Relaxed structures from a DFT study of MoNF4 adsorbed on Mo/N-terminated β-Mo2N(001)

They can include metastable forms and reference structures, such as a clean host or a free molecule. Learned potentials proposed many of the starting structures, and made any amorphous part.

A slab (F4Mo73N37), relaxed in rev-vdW-DF2 with the first 72 atoms held:
114
Lattice="12.0037 0 0 -3.0009 9.0027 0 0 0 27.5" pbc="T T F"
Mo 1.511 1.5 6
Mo 7.512 1.5 6
Mo -1.49 4.501 6
Mo 4.511 4.501 6
Mo 1.51 7.502 6
Mo 7.512 7.502 6
N 0.01 0 6.094
N 6.012 0 6.094
N 3.011 3.001 6.094
N 9.013 3.001 6.094
N 0.01 6.002 6.094
N 6.012 6.002 6.094
Mo 4.511 1.5 6.189
Mo 10.513 1.5 6.189
Mo 1.511 4.501 6.189
Mo 7.512 4.501 6.189
Mo -1.49 7.502 6.189
Mo 4.511 7.502 6.189
Mo 3.011 0 7.997
Mo 9.013 0 7.997
Mo 0.01 3.001 7.997
Mo 6.012 3.001 7.997
Mo 3.011 6.002 7.997
Mo 9.013 6.002 7.997
N 1.511 1.5 8.091
N 7.512 1.5 8.091
N -1.49 4.501 8.091
N 4.511 4.501 8.091
N 1.51 7.502 8.091
N 7.512 7.502 8.091
Mo 0.01 0 8.185
Mo 6.012 0 8.185
Mo 3.011 3.001 8.185
Mo 9.013 3.001 8.185
Mo 0.01 6.002 8.185
Mo 6.012 6.002 8.185
Mo 4.511 1.5 9.993
Mo 10.513 1.5 9.993
Mo 1.511 4.501 9.993
Mo 7.512 4.501 9.993
Mo -1.49 7.502 9.993
Mo 4.511 7.502 9.993
N 3.011 0 10.088
N 9.013 0 10.088
N 0.01 3.001 10.088
N 6.012 3.001 10.088
N 3.011 6.002 10.088
N 9.013 6.002 10.088
Mo 1.511 1.5 10.182
Mo 7.512 1.5 10.182
Mo -1.49 4.501 10.182
Mo 4.511 4.501 10.182
Mo 1.51 7.502 10.182
Mo 7.512 7.502 10.182
Mo 0.01 0 11.99
Mo 6.012 0 11.99
Mo 3.011 3.001 11.99
Mo 9.013 3.001 11.99
Mo 0.01 6.002 11.99
Mo 6.012 6.002 11.99
N 4.511 1.5 12.084
N 10.513 1.5 12.084
N 1.511 4.501 12.084
N 7.512 4.501 12.084
N -1.49 7.502 12.084
N 4.511 7.502 12.084
Mo 3.011 0 12.178
Mo 9.013 0 12.178
Mo 0.01 3.001 12.178
Mo 6.012 3.001 12.178
Mo 3.011 6.002 12.178
Mo 9.013 6.002 12.178
N 0.006 0.007 14.041
N 3.026 2.99 14.048
N 0.016 5.997 14.04
N 6.016 -0.001 14.052
Mo 1.494 1.49 14.121
N 9 3.015 14.05
Mo -1.482 4.524 14.136
N 6.011 6.004 14.055
Mo 1.502 7.482 14.121
Mo 7.529 7.518 14.141
Mo 7.508 1.504 14.156
Mo 4.521 4.495 14.156
Mo -1.498 7.495 14.245
Mo 4.55 1.528 14.256
Mo 10.511 1.52 14.258
Mo 1.512 4.481 14.256
Mo 7.496 4.495 14.273
Mo 4.513 7.505 14.26
Mo 6.046 0.002 16.043
Mo 0.006 2.999 15.958
Mo 3.006 3.038 16.036
Mo 6.013 3 15.966
Mo 9.012 2.952 16.039
Mo 3.014 6 15.96
Mo 5.962 5.994 16.046
Mo -0.001 8.985 16.026
Mo 6.006 8.998 15.966
Mo -0.058 6.044 16.131
Mo 9.026 6.025 16.051
Mo -2.947 8.937 16.132
N 1.496 1.551 16.232
N 10.498 4.452 16.249
N 1.57 7.474 16.23
N 7.504 1.504 16.349
N 4.514 4.485 16.349
N 7.447 7.505 16.252
N -0.174 8.813 18.034
F 8.963 5.96 18.055
F -0.071 6.002 18.21
Mo -1.392 7.598 18.166
F 9.021 8.925 18.211
F -1.723 7.266 20.002

A slab (F4Mo73N37), relaxed in rev-vdW-DF2 with the first 72 atoms held:
114
Lattice="12.0037 0 0 -3.0009 9.0027 0 0 0 27.5" pbc="T T F"
Mo 1.511 1.5 6
Mo 7.512 1.5 6
Mo -1.49 4.501 6
Mo 4.511 4.501 6
Mo 1.51 7.502 6
Mo 7.512 7.502 6
N 0.01 0 6.094
N 6.012 0 6.094
N 3.011 3.001 6.094
N 9.013 3.001 6.094
N 0.01 6.002 6.094
N 6.012 6.002 6.094
Mo 4.511 1.5 6.189
Mo 10.513 1.5 6.189
Mo 1.511 4.501 6.189
Mo 7.512 4.501 6.189
Mo -1.49 7.502 6.189
Mo 4.511 7.502 6.189
Mo 3.011 0 7.997
Mo 9.013 0 7.997
Mo 0.01 3.001 7.997
Mo 6.012 3.001 7.997
Mo 3.011 6.002 7.997
Mo 9.013 6.002 7.997
N 1.511 1.5 8.091
N 7.512 1.5 8.091
N -1.49 4.501 8.091
N 4.511 4.501 8.091
N 1.51 7.502 8.091
N 7.512 7.502 8.091
Mo 0.01 0 8.185
Mo 6.012 0 8.185
Mo 3.011 3.001 8.185
Mo 9.013 3.001 8.185
Mo 0.01 6.002 8.185
Mo 6.012 6.002 8.185
Mo 4.511 1.5 9.993
Mo 10.513 1.5 9.993
Mo 1.511 4.501 9.993
Mo 7.512 4.501 9.993
Mo -1.49 7.502 9.993
Mo 4.511 7.502 9.993
N 3.011 0 10.088
N 9.013 0 10.088
N 0.01 3.001 10.088
N 6.012 3.001 10.088
N 3.011 6.002 10.088
N 9.013 6.002 10.088
Mo 1.511 1.5 10.182
Mo 7.512 1.5 10.182
Mo -1.49 4.501 10.182
Mo 4.511 4.501 10.182
Mo 1.51 7.502 10.182
Mo 7.512 7.502 10.182
Mo 0.01 0 11.99
Mo 6.012 0 11.99
Mo 3.011 3.001 11.99
Mo 9.013 3.001 11.99
Mo 0.01 6.002 11.99
Mo 6.012 6.002 11.99
N 4.511 1.5 12.084
N 10.513 1.5 12.084
N 1.511 4.501 12.084
N 7.512 4.501 12.084
N -1.49 7.502 12.084
N 4.511 7.502 12.084
Mo 3.011 0 12.178
Mo 9.013 0 12.178
Mo 0.01 3.001 12.178
Mo 6.012 3.001 12.178
Mo 3.011 6.002 12.178
Mo 9.013 6.002 12.178
N 3.014 2.997 14.017
N 0.01 6.002 14.024
N 0.006 0.005 14.054
Mo 1.514 1.529 14.144
N 9.015 3 14.058
Mo -1.476 4.519 14.143
Mo 4.483 4.497 14.146
N 6.013 5.999 14.056
Mo 1.499 7.487 14.136
N 3.021 8.992 14.055
Mo 7.516 1.494 14.162
Mo 7.504 7.51 14.161
Mo 4.498 1.487 14.257
Mo 10.493 1.486 14.255
Mo 1.512 4.5 14.273
Mo 7.52 4.508 14.263
Mo -1.484 7.512 14.272
Mo 4.534 7.519 14.255
Mo 3.003 0.002 15.965
Mo 6.031 0.034 16.044
Mo 9.008 0.005 15.968
Mo 6.029 3.016 15.963
Mo 6.044 6.017 16.048
Mo 8.99 5.998 15.969
Mo 8.997 8.974 16.042
Mo 0.013 3.031 16.087
Mo 3.026 2.987 16.129
Mo 8.981 2.984 16.05
Mo 0.049 5.96 16.118
Mo 2.984 5.997 16.087
N 1.502 7.556 16.246
N 1.491 1.455 16.258
N 4.569 4.508 16.255
N 10.45 4.52 16.251
N 7.516 1.498 16.358
N 7.499 7.518 16.355
N 2.748 3.261 18.086
F -0.048 6.066 18.122
F -0.012 3.124 18.198
Mo 1.54 4.479 18.231
F 2.904 6.022 18.196
F 1.218 4.812 20.063
